Relaxed structures from a DFT study of a 4-layer stack of WS2 in AbA BcB AbA BcB stacking; sites lettered from the bottom, anions in capitals

They can include metastable forms, forms that only their symmetry keeps from distorting, and reference structures, such as a clean host or a free molecule. Many lattices were held, and may come from another functional.

A free-standing sheet (8 S and 4 W atoms), relaxed in optB86b-vdW:
12
Lattice="2.7439 -1.5842 0 2.7439 1.5842 0 0 0 37" pbc="T T F"
S 0 0 7.582
W 1.829 0 9.161
S 0 0 10.741
S 1.829 0 13.808
W 3.659 0 15.388
S 1.829 0 16.967
S 0 0 20.032
W 1.829 0 21.612
S 0 0 23.192
S 1.829 0 26.26
W 3.659 0 27.839
S 1.829 0 29.418
